Relaxed point defects in AgScMg6S8 (Fm-3m)

Each is one defect in a periodic cell, named by the atoms that it adds and removes. Nearby atoms may have rearranged, and its site needn't be the most stable one. Unless it was free, the lattice is the bulk crystal's, which may come from another functional.

One S vacancy (Ag4Mg24S31Sc4, charge +2), relaxed in r2SCAN:
63
Lattice="0 10.5088 0 -10.5088 0 0 0 0 10.5088" pbc="T T T"
S -5.338 2.5 0.002
S -10.458 2.657 0
Mg -2.606 2.663 0.001
S -7.941 5.258 -0.001
Ag -5.216 5.254 0.002
Sc -0.01 5.255 0
Mg -2.609 7.848 0
S -2.589 10.507 0.001
S -5.339 0.001 2.5
S -7.898 2.57 2.567
Mg -5.27 2.633 2.634
S -2.647 2.613 2.612
Mg -0.016 2.639 2.636
S -10.502 5.256 2.561
Mg -7.892 5.254 2.649
Mg -2.636 5.256 2.641
S -7.901 7.941 2.566
Mg -5.271 7.878 2.631
S -2.646 7.9 2.612
Mg -0.016 7.874 2.634
S -10.455 0.003 2.654
Mg -2.61 0.002 2.659
S -5.276 5.255 2.68
Mg -7.885 0 2.842
S -7.94 0.001 5.252
Ag -5.21 0.001 5.261
S -2.566 0.002 5.251
Sc -0.009 0 5.254
S -10.502 2.56 5.254
Mg -2.634 2.643 5.255
Mg -7.89 2.651 5.253
S -5.274 2.682 5.255
S -7.847 5.255 5.254
Sc -5.27 5.256 5.255
S -2.712 5.254 5.255
Ag -0.036 5.255 5.253
S -5.275 7.829 5.253
S -10.501 7.95 5.252
Mg -7.89 7.86 5.254
Mg -2.634 7.867 5.254
Mg -7.884 0 7.664
Mg -2.604 0.001 7.846
S -5.274 5.254 7.83
S -10.456 0 7.855
S -7.901 2.568 7.942
Mg -5.272 2.632 7.877
S -2.647 2.612 7.898
Mg -0.016 2.637 7.872
S -10.502 5.254 7.946
Mg -7.889 5.255 7.859
Mg -2.634 5.255 7.866
S -7.9 7.94 7.939
Mg -5.272 7.876 7.877
S -2.648 7.9 7.897
Mg -0.016 7.871 7.871
S -5.339 10.507 8.01
Ag -10.402 0 10.508
Sc -5.004 0.002 10.506
Mg -7.886 2.847 10.507
S -2.568 5.256 10.506
Mg -7.884 7.668 10.508
S -10.458 7.851 10.507
S -5.335 8.011 10.508

One S vacancy (Ag4Mg24S31Sc4, charge -2, atomic moments summing to 1 μB), loosely relaxed in r2SCAN:
63
Lattice="0 10.5088 0 -10.5088 0 0 0 0 10.5088" pbc="T T T"
Mg -2.644 2.548 0.001
S -2.6 5.242 0.003
Ag -5.293 5.269 -0.001
Sc -0.052 5.258 -0.001
Mg -7.88 7.843 0.001
S -0.047 7.847 0
Mg -2.651 7.965 0.002
Ag -8.472 10.499 0.011
Mg -2.65 10.508 2.542
S -5.28 0.004 2.593
Mg -5.275 2.611 2.607
S -2.648 2.632 2.646
Mg -0.009 2.582 2.579
Mg -2.652 5.249 2.614
Mg -7.916 5.256 2.648
S -0.041 5.257 2.569
Mg -5.275 7.903 2.605
S -2.648 7.871 2.639
Mg -0.007 7.926 2.582
Mg -7.879 0 2.666
S -0.047 -0.001 2.661
S -7.899 2.695 2.691
S -5.269 5.256 2.697
S -7.896 7.819 2.691
Ag -5.296 0.003 5.242
S -7.985 0.001 5.255
Sc -0.053 0.003 5.253
Mg -7.917 2.65 5.256
Mg -2.653 2.61 5.255
S -0.041 2.572 5.253
S -5.272 2.7 5.253
S -7.837 5.255 5.253
Sc -5.273 5.256 5.254
S -2.711 5.255 5.253
Ag -0.021 5.257 5.253
S -5.269 7.813 5.252
Mg -7.916 7.861 5.253
Mg -2.653 7.894 5.261
S -0.042 7.942 5.251
S -2.601 10.505 5.265
S -7.898 2.69 7.82
S -5.272 5.255 7.811
S -7.9 7.819 7.814
Mg -7.873 0.005 7.856
S -5.268 0.001 7.904
S -0.037 0.001 7.86
Mg -5.274 2.612 7.897
S -2.647 2.645 7.866
Mg -0.009 2.584 7.924
Mg -7.916 5.253 7.859
Mg -2.653 5.255 7.898
S -0.041 5.255 7.938
Mg -5.276 7.902 7.898
S -2.648 7.864 7.88
Mg -0.009 7.93 7.926
Mg -2.643 0.001 7.961
Sc -5.689 0.019 10.492
S -2.865 0.001 10.507
S -5.27 2.605 10.508
Mg -7.874 2.654 10.504
S -0.037 2.652 10.506
S -7.986 5.253 10.508
S -5.283 7.919 10.505

One S vacancy (Ag4Mg24S31Sc4, charge +1, atomic moments summing to 0.4 μB), loosely relaxed in r2SCAN:
63
Lattice="0 10.5088 0 -10.5088 0 0 0 0 10.5088" pbc="T T T"
S -5.338 2.52 0.001
S -10.494 2.635 0
Mg -2.61 2.62 0
Mg -7.914 2.756 0
Ag -5.245 5.25 0
S -7.953 5.256 0
S -2.578 5.253 -0.001
Sc -0.015 5.259 -0.001
S -10.494 7.874 0
Mg -2.616 7.89 0
S -5.337 7.986 0
S -2.624 10.507 0.002
S -5.339 0.001 2.523
S -10.494 0.001 2.632
Mg -2.616 0.001 2.619
S -7.906 2.605 2.601
Mg -5.281 2.631 2.631
S -2.659 2.619 2.618
Mg -0.029 2.624 2.622
Mg -7.907 5.256 2.639
Mg -2.651 5.255 2.633
S -0.017 5.255 2.561
S -7.908 7.909 2.6
Mg -5.281 7.879 2.63
S -2.657 7.892 2.618
Mg -0.027 7.888 2.621
S -5.285 5.255 2.68
Mg -7.912 0.002 2.75
S -7.948 0.001 5.253
Ag -5.229 0 5.255
S -2.573 0.001 5.256
Sc -0.009 0.002 5.251
Mg -7.905 2.64 5.253
Mg -2.649 2.633 5.255
S -0.016 2.562 5.255
S -5.284 2.683 5.254
S -7.846 5.255 5.254
Sc -5.271 5.255 5.254
S -2.711 5.254 5.255
Ag -0.035 5.257 5.254
S -5.284 7.828 5.255
Mg -7.905 7.87 5.253
Mg -2.649 7.877 5.254
S -0.015 7.95 5.254
Mg -7.913 0.001 7.754
S -5.285 5.255 7.827
S -10.494 0 7.877
Mg -2.61 0 7.888
S -7.906 2.603 7.907
Mg -5.282 2.632 7.878
S -2.658 2.618 7.891
Mg -0.028 2.623 7.887
Mg -7.907 5.256 7.87
Mg -2.651 5.255 7.876
S -0.018 5.254 7.946
S -7.906 7.908 7.904
Mg -5.281 7.878 7.879
S -2.66 7.892 7.891
Mg -0.029 7.887 7.886
S -5.339 -0.001 7.988
Ag -9.486 0.007 10.503
Sc -5.088 0.001 10.507
Mg -7.912 7.758 10.507

One S vacancy (Ag4Mg24S31Sc4, charge -1, atomic moments summing to 0.5 μB), loosely relaxed in r2SCAN:
63
Lattice="0 10.5088 0 -10.5088 0 0 0 0 10.5088" pbc="T T T"
S -2.842 0 0
S -2.592 5.246 0.004
S -7.978 5.253 0
Sc -0.041 5.254 0.001
S -5.321 7.935 0
S -0.018 7.858 0.011
Mg -2.638 7.958 0.005
Mg -7.895 7.819 0.061
S -5.311 0 2.578
S -7.901 2.626 2.621
Mg -5.275 2.611 2.611
S -2.651 2.623 2.633
Mg -0.016 2.581 2.582
Mg -7.915 5.235 2.642
Mg -2.65 5.247 2.62
S -0.033 5.244 2.566
Mg -5.281 7.89 2.621
S -2.657 7.876 2.631
Mg -0.018 7.907 2.603
Mg -2.639 10.504 2.553
S -5.275 5.247 2.69
S -7.905 7.815 2.693
Mg -7.89 10.449 2.689
S -0.022 10.498 2.653
Ag -5.28 0.004 5.238
Mg -7.914 2.644 5.232
S -0.033 2.565 5.245
S -5.275 2.697 5.245
S -7.979 0 5.256
Sc -0.043 0 5.255
Mg -2.651 2.616 5.254
S -7.844 5.256 5.253
Sc -5.274 5.257 5.253
S -2.716 5.254 5.255
Ag -0.03 5.255 5.254
S -5.274 7.817 5.263
Mg -7.915 7.868 5.274
Mg -2.651 7.891 5.262
S -0.034 7.943 5.264
S -2.593 10.506 5.264
Mg -7.869 0.067 7.821
S -7.901 2.698 7.812
S -5.275 5.264 7.814
S -5.287 0.005 7.914
S -0.006 0.008 7.876
Mg -5.275 2.625 7.883
S -2.652 2.634 7.878
Mg -0.015 2.6 7.907
Mg -7.914 5.278 7.865
Mg -2.65 5.255 7.893
S -0.032 5.263 7.944
S -7.902 7.889 7.884
Mg -5.276 7.899 7.896
S -2.652 7.873 7.889
Mg -0.016 7.929 7.926
Mg -2.629 0.001 7.955
Mg -7.875 2.693 10.441
Ag -8.653 0.006 10.505
Sc -5.578 0.016 10.492
S -5.3 2.591 10.504
Mg -2.63 2.552 10.508
S -0.004 2.633 10.5
Ag -5.275 5.272 10.506

One S vacancy (Ag4Mg24S31Sc4, charge -3, atomic moments summing to 0.5 μB), loosely relaxed in r2SCAN:
63
Lattice="0 10.5088 0 -10.5088 0 0 0 0 10.5088" pbc="T T T"
S -2.615 5.237 0.006
Ag -5.315 5.267 -0.001
S -0.073 7.835 0.011
S -5.25 7.911 0.004
Mg -2.652 7.96 0.008
Ag -8.376 10.498 0.014
Mg -7.884 7.887 0.086
Mg -2.651 10.503 2.547
Mg -5.282 2.596 2.592
Mg -0.002 2.563 2.561
Mg -7.913 5.226 2.649
Mg -2.648 5.245 2.611
S -0.043 5.248 2.569
Mg -5.273 7.898 2.611
S -2.648 7.86 2.649
Mg -0.001 7.925 2.582
Mg -7.88 10.423 2.623
S -5.244 10.504 2.601
S -2.648 2.635 2.652
S -7.901 2.69 2.682
S -5.256 5.243 2.699
S -0.075 10.497 2.674
S -7.893 7.75 2.757
Ag -5.32 0.002 5.243
S -0.043 2.576 5.242
Mg -7.916 2.653 5.225
S -5.262 2.704 5.245
Ag -0.013 5.26 5.249
S -7.999 0.001 5.251
Sc -0.067 0.005 5.251
Mg -2.651 2.605 5.252
S -7.836 5.256 5.253
Sc -5.281 5.257 5.253
S -2.713 5.254 5.254
S -5.256 7.81 5.265
Mg -7.914 7.859 5.282
Mg -2.649 7.897 5.266
S -0.044 7.942 5.26
S -2.617 10.502 5.272
S -0.066 0.009 7.847
S -7.906 2.759 7.752
S -5.262 5.264 7.807
S -7.902 7.827 7.819
S -5.235 0.011 7.896
Mg -7.873 0.092 7.905
Mg -5.278 2.616 7.892
Mg -0.011 2.587 7.92
S -2.651 2.66 7.853
Mg -7.915 5.285 7.857
Mg -2.651 5.258 7.904
S -0.043 5.265 7.934
Mg -5.283 7.917 7.912
S -2.649 7.858 7.878
Mg -0.003 7.947 7.944
Mg -2.646 0.007 7.96
Mg -7.874 2.607 10.416
Sc -5.711 0.022 10.488
S -2.859 0 10.507
Mg -2.647 2.549 10.504
S -5.24 2.612 10.497
S -0.065 2.665 10.498
S -7.998 5.257 10.507
Sc -0.064 5.259 10.506

One Ag vacancy (Ag3Mg24S32Sc4, charge -1), relaxed in r2SCAN:
63
Lattice="0 10.5088 0 -10.5088 0 0 0 0 10.5088" pbc="T T T"
S -7.825 0 0
S -2.681 0.001 -0.001
S -5.253 2.569 -0.001
Mg -2.583 2.585 -0.001
S -10.507 2.684 0
S -7.941 5.255 -0.001
S -10.507 7.827 0
Mg -7.923 0.001 2.583
S -5.253 0.002 2.566
Mg -2.579 0.002 2.582
Mg -10.507 2.585 2.584
S -7.873 2.636 2.631
Mg -5.253 2.62 2.618
S -2.633 2.634 2.634
S -10.507 5.256 2.566
Mg -7.888 5.256 2.618
Mg -2.617 5.256 2.618
Mg -10.507 7.928 2.582
S -7.875 7.876 2.633
Mg -5.253 7.892 2.617
S -2.631 7.877 2.631
S -10.506 0.002 2.681
S -5.253 5.256 2.689
Sc -10.507 0.002 5.253
S -7.94 0.002 5.254
Ag -5.25 0.003 5.252
S -2.565 0.002 5.254
S -10.507 2.57 5.254
Mg -7.889 2.62 5.253
Mg -2.617 2.621 5.254
S -5.253 2.694 5.253
Ag -10.507 5.259 5.253
S -7.815 5.256 5.253
Sc -5.252 5.256 5.253
S -2.69 5.256 5.253
S -5.252 7.819 5.253
S -10.506 7.944 5.254
Mg -7.888 7.892 5.254
Mg -2.616 7.892 5.253
S 0.001 0.001 7.825
S -5.252 5.256 7.817
Mg -7.925 0 7.925
S -5.253 0.001 7.939
Mg -2.582 0.002 7.924
S -7.874 2.634 7.874
Mg -5.254 2.62 7.889
S -2.632 2.637 7.873
Mg 0 2.583 7.925
S -10.507 5.255 7.939
Mg -7.888 5.255 7.889
Mg -2.617 5.256 7.889
Mg -10.507 7.927 7.925
S -7.873 7.877 7.874
Mg -5.253 7.892 7.888
S -2.633 7.876 7.874
Sc -5.253 0.002 10.507
Mg -7.926 2.582 10.507
Sc -10.508 5.256 10.507
Ag -5.253 5.255 10.506
S -2.565 5.256 10.508
Mg -7.924 7.926 10.508
S -5.253 7.944 10.507
Mg -2.581 7.928 10.507

One Sc vacancy (Ag4Mg24S32Sc3, charge -3), relaxed in r2SCAN:
63
Lattice="0 10.5088 0 -10.5088 0 0 0 0 10.5088" pbc="T T T"
S -5.252 2.533 0.001
Mg -7.855 7.854 -0.001
S -5.252 0.002 2.529
S -10.504 5.254 2.53
Mg -2.651 -0.001 2.649
S -7.893 2.614 2.612
S -2.611 2.613 2.609
Mg -10.507 2.65 2.649
S -5.256 5.254 2.598
Mg -10.505 7.855 2.648
S -7.889 7.893 2.614
S -2.611 7.893 2.609
Mg -7.855 10.507 2.648
Mg -5.251 2.705 2.703
Mg -7.803 5.253 2.702
Mg -2.711 5.252 2.706
Mg -5.253 7.797 2.707
S -10.507 10.506 2.678
S -2.531 0.002 5.25
S -5.252 2.604 5.25
Mg -2.705 2.705 5.248
Ag -10.503 5.253 5.248
S -7.898 5.253 5.247
S -10.503 7.974 5.249
Ag -5.25 10.506 5.247
Sc 0.001 10.507 5.25
S -0.004 2.532 5.253
Mg -7.795 2.709 5.252
S -2.601 5.253 5.251
Mg -7.802 7.799 5.254
Mg -2.711 7.796 5.251
S -5.256 7.899 5.251
S -7.973 10.504 5.252
Mg -5.256 2.707 7.794
Mg -7.796 5.252 7.793
Mg -2.705 5.254 7.796
Mg -5.254 7.797 7.798
S -10.505 10.506 7.82
Mg -7.854 -0.001 7.854
S -7.898 2.613 7.892
S -2.618 2.615 7.891
Mg -0.002 2.649 7.855
S -5.251 5.251 7.903
S -7.895 7.893 7.894
S -2.615 7.894 7.888
Mg -0.001 7.855 7.853
Mg -2.649 10.508 7.853
S -0.002 5.251 7.97
S -5.252 10.504 7.97
Mg -7.855 2.648 10.506
S -10.506 2.683 10.506
Mg -2.649 2.651 10.505
S -7.974 5.25 10.506
Ag -5.254 5.251 10.503
S -2.534 5.254 10.502
Sc 0 5.253 10.505
S -10.507 7.823 10.505
Mg -2.65 7.856 10.503
S -5.251 7.972 10.498
Ag -10.507 10.507 10.503
S -7.825 10.506 10.505
Sc -5.255 10.507 10.505
S -2.685 10.507 10.505

One Sc vacancy (Ag4Mg24S32Sc3, charge -2, atomic moments summing to 0.8 μB), loosely relaxed in r2SCAN:
63
Lattice="0 10.5088 0 -10.5088 0 0 0 0 10.5088" pbc="T T T"
S -5.252 0 2.543
S -10.506 5.253 2.543
Mg -2.641 -0.001 2.636
Mg -10.507 2.641 2.637
S -7.89 2.615 2.614
S -2.615 2.616 2.616
S -5.251 5.256 2.583
Mg -10.507 7.865 2.637
S -7.891 7.89 2.615
S -2.613 7.894 2.611
Mg -7.864 10.507 2.638
Mg -5.253 2.695 2.688
Mg -7.812 5.252 2.688
Mg -2.695 5.255 2.687
Mg -5.252 7.811 2.688
S -10.507 10.507 2.682
S -2.543 -0.001 5.249
Ag -10.506 5.252 5.248
S -2.582 5.257 5.247
Mg -2.691 7.815 5.25
S -5.249 7.922 5.247
S -10.506 7.962 5.249
Ag -5.252 10.506 5.248
S 0 2.542 5.25
S -5.257 2.582 5.253
Mg -7.815 2.691 5.252
Mg -2.693 2.693 5.252
S -7.922 5.249 5.254
Mg -7.814 7.814 5.251
Sc -10.507 10.507 5.251
S -7.963 10.507 5.251
Mg -5.254 2.694 7.813
Mg -7.812 5.251 7.814
Mg -2.696 5.253 7.813
Mg -5.253 7.811 7.813
S 0.001 10.507 7.818
S -7.893 2.612 7.892
S -2.615 2.615 7.888
Mg 0.001 2.64 7.863
S -5.256 5.249 7.916
S -7.89 7.89 7.887
S -2.616 7.89 7.888
Mg 0.001 7.864 7.862
Mg -7.865 10.506 7.863
Mg -2.641 10.507 7.862
S -0.001 5.252 7.958
S -5.254 10.506 7.958
S -5.254 2.541 10.506
Mg -7.865 2.641 10.507
Mg -2.642 2.642 10.506
S 0 2.683 10.505
Sc -10.507 5.252 10.505
S -7.963 5.252 10.506
Ag -5.252 5.251 10.503
S -2.542 5.253 10.504
S -10.507 7.821 10.504
Mg -7.863 7.863 10.506
Mg -2.642 7.864 10.505
S -5.252 7.963 10.503
Ag -10.506 10.506 10.503
S -7.821 10.507 10.505
Sc -5.252 10.506 10.505
S -2.683 10.507 10.503

One interstitial S atom (Ag4Mg24S33Sc4, charge -2), loosely relaxed in r2SCAN:
65
Lattice="0 10.5088 0 -10.5088 0 0 0 0 10.5088" pbc="T T T"
Ag -10.474 0.034 0.04
S -2.686 0.008 0.011
S -5.268 2.549 0.003
S -7.96 5.24 0.004
S -10.501 7.821 0.012
Mg -2.612 7.897 0.022
Ag -5.285 5.226 0.053
S -8.377 2.131 2.125
Mg -5.165 2.526 2.527
Mg -0.123 2.547 2.543
Mg -7.983 5.34 2.537
Mg -7.962 10.387 2.542
S -5.265 0 2.551
S -2.638 2.623 2.623
S -0.001 5.245 2.552
S -4.925 5.585 2.59
S -7.885 7.871 2.623
S -2.55 7.958 2.64
Mg -2.546 5.342 2.68
Mg -0.013 7.867 2.656
Mg -5.167 7.963 2.679
S -0.12 10.388 2.716
Mg -2.642 10.494 2.656
S -6.813 3.688 3.715
Sc -5.381 5.123 5.122
S -7.962 0.001 5.244
Ag -5.29 0.072 5.223
S -10.505 2.547 5.243
Ag -10.442 5.22 5.229
Sc -0.04 10.469 5.25
Mg -2.529 2.678 5.343
S -2.654 5.291 5.292
S -5.218 7.855 5.291
Mg -2.633 7.877 5.282
S -0.012 7.949 5.293
Mg -7.829 7.978 5.341
S -2.56 10.496 5.293
Mg -7.991 2.517 5.356
S -4.898 2.594 5.591
S -7.914 5.608 5.581
S -10.499 0.008 7.825
Mg -2.612 0.021 7.898
S -7.884 2.625 7.867
Mg -0.016 2.652 7.872
S -5.221 5.288 7.852
Mg -2.633 5.284 7.876
Mg -10.489 7.896 7.899
Mg -5.226 7.876 7.874
S -2.598 7.911 7.912
Mg -7.856 10.492 7.873
S -5.217 10.497 7.948
S -2.546 2.641 7.965
Mg -5.16 2.679 7.966
Mg -7.831 5.349 7.961
S -0.009 5.291 7.951
S -7.869 7.961 7.963
Mg -7.959 2.552 10.382
S -0.12 2.713 10.391
S -7.796 10.388 10.391
Mg -2.641 2.652 10.497
Sc -0.038 5.248 10.473
S -2.56 5.291 10.5
Mg -7.857 7.866 10.497
S -5.217 7.948 10.499
Sc -5.26 10.469 10.472

One interstitial S atom (Ag4Mg24S33Sc4, charge -1, atomic moments summing to 0.6 μB), loosely relaxed in r2SCAN:
65
Lattice="0 10.5088 0 -10.5088 0 0 0 0 10.5088" pbc="T T T"
S -2.68 0.006 0.013
S -5.262 2.569 0.03
S -7.939 5.246 0.029
Ag -5.255 5.251 0.021
S -2.559 5.288 0.011
S -10.502 7.829 0.013
S -5.22 7.949 0.011
Mg -2.609 7.899 0.017
Ag -10.457 0.052 0.061
S -8.443 2.066 2.052
S -5.259 0.029 2.57
Mg -5.04 2.626 2.629
S -2.6 2.646 2.644
Mg -0.152 2.633 2.629
S -10.479 5.25 2.57
Mg -7.882 5.468 2.627
S -5.048 5.46 2.644
S -7.863 7.908 2.644
Mg -7.876 10.356 2.63
Mg -2.573 5.347 2.668
Mg -5.162 7.935 2.668
S -2.584 7.925 2.651
Mg -0.022 7.872 2.654
S -0.125 10.384 2.724
Mg -2.637 10.487 2.654
S -7.157 3.352 3.369
S -7.943 0.026 5.25
S -10.483 2.566 5.25
Sc -5.343 5.165 5.165
Sc -0.019 10.49 5.248
Ag -5.257 0.025 5.257
S -2.56 0.009 5.293
Mg -2.571 2.665 5.344
Ag -10.482 5.251 5.256
S -2.665 5.278 5.28
S -5.23 7.843 5.281
S -10.499 7.948 5.293
Mg -7.844 7.938 5.344
Mg -2.626 7.882 5.288
Mg -7.897 2.612 5.474
S -5.039 2.646 5.453
S -7.862 5.469 5.454
S -10.499 0.009 7.83
S -5.23 5.278 7.843
S -5.22 0.009 7.95
Mg -2.609 0.015 7.904
S -7.863 2.646 7.908
Mg -0.026 2.647 7.875
Mg -5.16 2.666 7.93
S -2.585 2.651 7.924
S -10.499 5.287 7.949
Mg -7.842 5.349 7.93
Mg -2.627 5.29 7.882
Mg -10.494 7.899 7.904
S -7.858 7.924 7.924
Mg -5.219 7.881 7.882
S -2.602 7.907 7.908
Mg -7.861 10.483 7.875
Mg -7.865 2.643 10.35
S -0.125 2.72 10.386
S -7.789 10.383 10.386
Mg -2.639 2.647 10.486
Sc -0.017 5.247 10.493
Mg -7.861 7.87 10.486
Sc -5.261 10.491 10.493

One interstitial Ag atom (Ag5Mg24S32Sc4, charge +1), loosely relaxed in r2SCAN:
65
Lattice="0 10.5088 0 -10.5088 0 0 0 0 10.5088" pbc="T T T"
S -7.777 0.033 0.032
S -5.288 2.565 0.003
S -7.939 5.269 -0.001
S -2.569 5.279 0.001
S -0.037 7.768 0.036
Mg -7.86 7.859 0.008
Ag -1.241 1.274 1.236
S -7.87 2.64 2.642
Mg -5.278 2.636 2.642
Mg -7.848 5.284 2.625
Mg -2.645 5.272 2.642
S -0.004 5.278 2.569
Mg -5.286 7.846 2.628
S -7.875 7.869 2.625
S -2.645 7.868 2.645
S -5.287 10.504 2.572
S -2.706 2.688 2.706
S -5.256 5.251 2.684
Mg -10.504 7.851 2.656
S -10.412 10.395 2.74
Mg -7.861 10.496 2.656
Mg -2.848 10.344 2.847
Mg -10.334 2.851 2.86
Mg -7.847 2.624 5.285
Mg -2.645 2.635 5.277
S -0.005 2.566 5.286
S -5.255 2.684 5.253
Ag -10.504 5.273 5.274
S -7.82 5.251 5.251
Sc -5.257 5.255 5.256
S -2.686 5.25 5.253
S -5.257 7.817 5.255
Mg -2.63 7.845 5.285
Mg -7.878 7.875 5.26
S 0 7.936 5.266
Sc -10.497 10.49 5.26
S -7.943 10.507 5.269
Ag -5.277 10.5 5.276
S -2.572 10.503 5.284
S -0.034 0.035 7.778
Mg -5.286 2.624 7.845
S -5.253 5.251 7.82
Mg -2.628 5.285 7.845
Mg -7.861 0.009 7.861
S -7.87 2.626 7.868
S -2.644 2.642 7.87
Mg -10.499 2.655 7.85
Mg -7.877 5.261 7.875
S -0.002 5.268 7.936
S -7.9 7.898 7.898
Mg -5.262 7.876 7.877
S -2.627 7.87 7.873
Mg -0.011 7.859 7.859
S -5.269 10.508 7.94
Mg -2.657 10.497 7.858
Ag -10.214 10.197 10.215
Mg -2.863 2.853 10.333
S -10.384 2.744 10.382
S -2.743 10.393 10.408
Mg -7.852 2.655 10.498
Sc -10.493 5.257 10.492
Ag -5.277 5.274 10.502
S -5.267 7.937 10.507
Mg -2.657 7.85 10.503
Sc -5.261 10.491 10.497

One interstitial Mg atom (Ag4Mg25S32Sc4, charge +2), relaxed in r2SCAN:
65
Lattice="0 10.5088 0 -10.5088 0 0 0 0 10.5088" pbc="T T T"
S -2.683 0.047 0.044
S -5.294 2.603 0.043
Mg -7.89 2.695 0.049
Mg -2.72 2.715 0.046
S -0.049 2.68 0.047
S -8.008 5.246 0.04
Ag -5.283 5.28 0.04
S -2.607 5.286 0.042
S -5.245 8.007 0.039
S -7.873 0.142 0.132
Sc -5.286 0.067 0.064
Sc -0.069 5.28 0.068
Mg -2.701 7.886 0.055
Mg -0.237 0.237 0.236
S -0.162 7.862 0.16
Mg -7.653 7.655 0.255
S -5.291 0.04 2.602
S -0.044 5.286 2.606
Mg -2.719 0.045 2.717
S -0.046 0.047 2.681
Mg -7.889 0.054 2.691
S -7.927 2.669 2.668
Mg -5.292 2.681 2.682
S -2.668 2.663 2.666
Mg -0.049 2.714 2.718
Mg -7.919 5.252 2.711
S -5.302 5.298 2.72
Mg -2.686 5.287 2.684
S -7.918 7.915 2.689
Mg -5.256 7.915 2.712
S -2.673 7.926 2.672
Mg -0.056 7.885 2.7
S -8.005 0.041 5.246
S -0.04 8.006 5.244
Ag -5.283 0.04 5.281
S -2.603 0.04 5.29
Sc -0.065 0.067 5.284
S -0.045 2.603 5.292
Mg -7.917 2.707 5.255
S -5.299 2.72 5.298
Mg -2.684 2.681 5.29
S -7.866 5.288 5.289
Sc -5.291 5.288 5.29
S -2.722 5.298 5.3
Ag -0.041 5.28 5.282
Mg -7.9 7.9 5.26
S -5.292 7.864 5.29
Mg -2.714 7.915 5.254
Mg -7.669 0.239 7.667
Mg -0.256 7.656 7.652
S -7.803 7.819 7.801
Mg -2.692 0.055 7.888
S -0.134 0.142 7.871
S -7.916 2.687 7.914
Mg -5.257 2.707 7.915
S -2.669 2.669 7.925
Mg -0.051 2.695 7.888
Mg -7.899 5.264 7.898
S -5.291 5.288 7.866
Mg -2.713 5.252 7.917
Mg -5.261 7.901 7.898
S -2.691 7.915 7.916
S -5.248 0.041 8.003
S -0.041 5.247 8.005
Ag -9.218 9.171 9.217

One interstitial Sc atom (Ag4Mg24S32Sc5, charge +3), loosely relaxed in r2SCAN:
65
Lattice="0 10.5088 0 -10.5088 0 0 0 0 10.5088" pbc="T T T"
Mg -8.009 2.504 0.076
Mg -2.625 2.526 0.075
S -5.322 2.58 0.085
S -0.054 2.655 0.065
S -7.923 5.191 0.084
Sc -0.066 5.182 0.091
S -0.008 7.745 0.065
Mg -7.987 7.891 0.076
Sc -5.326 10.442 0.09
S -7.855 10.46 0.065
S -2.763 10.504 0.065
Ag -0.03 10.48 0.058
Sc -5.447 5.062 0.212
S -2.703 5.108 0.167
S -5.407 7.798 0.165
Mg -2.389 8.121 0.292
S -0.056 5.21 2.619
S -5.298 10.46 2.62
Mg -2.658 0.003 2.73
S -7.926 2.584 2.688
S -2.69 2.593 2.679
Mg -0.044 2.562 2.714
S -5.325 5.191 2.695
Mg -2.625 5.198 2.748
Mg -10.503 7.849 2.731
S -7.915 7.819 2.681
S -2.675 7.832 2.702
Mg -5.31 7.889 2.746
Mg -7.946 10.464 2.714
S -0.047 10.461 2.737
Mg -5.312 2.504 2.768
Mg -8.01 5.194 2.768
Mg -2.658 2.543 5.268
S -0.047 2.536 5.322
Mg -7.946 2.562 5.316
S -5.298 2.653 5.323
S -7.856 5.21 5.32
Sc -5.328 5.183 5.344
S -2.764 5.21 5.28
Ag -0.03 5.216 5.298
S -5.299 7.745 5.276
Mg -7.968 7.85 5.268
Mg -2.635 7.874 5.253
S -0.02 7.893 5.292
S -7.973 10.462 5.323
Ag -5.293 10.48 5.297
S -2.617 10.49 5.292
Sc -0.04 10.469 5.314
Mg -5.538 8.137 7.65
Mg -2.377 4.976 7.655
S -2.481 8.029 7.755
Mg -7.968 0.004 7.933
Mg -2.634 0.022 7.909
Mg -10.503 2.542 7.933
Mg -5.311 2.529 7.894
Mg -7.985 5.196 7.89
Mg -10.489 7.876 7.908
S -0.019 10.491 7.892
S -5.299 0.001 8.033
S -7.918 2.589 7.961
S -2.676 2.572 7.951
S -5.415 5.1 7.983
S -0.003 5.211 8.035
S -7.94 7.831 7.953
Ag -3.844 6.67 9.094

One interstitial Sc atom (Ag4Mg24S32Sc5, charge +2, atomic moments summing to 0.7 μB), relaxed in r2SCAN:
65
Lattice="0 10.5088 0 -10.5088 0 0 0 0 10.5088" pbc="T T T"
Mg -7.983 2.527 0.082
S -5.314 2.543 0.077
Mg -2.628 2.54 0.08
S -0.042 2.638 0.063
S -7.966 5.196 0.077
Sc -0.062 5.177 0.096
S -0.003 7.753 0.068
Mg -7.97 7.883 0.08
Sc -5.333 10.448 0.096
S -7.871 10.468 0.063
S -2.757 10.506 0.068
Ag -0.036 10.474 0.057
Sc -5.417 5.093 0.178
S -2.652 5.101 0.17
S -5.41 7.858 0.17
Mg -2.398 8.112 0.303
S -0.043 5.211 2.636
S -5.299 10.468 2.636
Mg -2.666 0.004 2.732
Mg -5.319 2.527 2.744
S -7.931 2.578 2.695
S -2.683 2.586 2.688
Mg -0.044 2.568 2.707
Mg -7.983 5.19 2.744
S -5.313 5.197 2.729
Mg -2.627 5.192 2.731
Mg -10.506 7.844 2.732
S -7.924 7.827 2.688
S -2.673 7.837 2.72
Mg -5.318 7.883 2.731
Mg -7.942 10.465 2.707
S -0.05 10.46 2.739
Mg -2.667 2.542 5.269
S -0.051 2.533 5.323
Mg -7.942 2.568 5.316
S -5.299 2.639 5.313
S -7.869 5.211 5.313
Sc -5.332 5.177 5.335
S -2.757 5.207 5.275
Ag -0.035 5.216 5.307
Mg -7.969 7.843 5.269
S -5.304 7.752 5.275
Mg -2.643 7.867 5.264
S -0.024 7.901 5.297
S -7.976 10.459 5.323
Ag -5.294 10.475 5.306
S -2.609 10.486 5.297
Sc -0.036 10.474 5.308
Mg -2.394 4.97 7.669
Mg -5.54 8.117 7.668
S -2.484 8.026 7.757
Mg -7.969 0.004 7.939
Mg -2.643 0.01 7.916
Mg -10.505 2.541 7.939
Mg -5.317 2.54 7.899
S -2.672 2.554 7.945
S -5.411 5.1 7.927
Mg -7.97 5.192 7.899
S -7.956 7.837 7.945
Mg -10.5 7.866 7.916
S -0.024 10.486 7.883
S -5.303 0 8.027
S -7.925 2.585 7.953
S -0.002 5.207 8.027
Ag -3.837 6.675 9.105
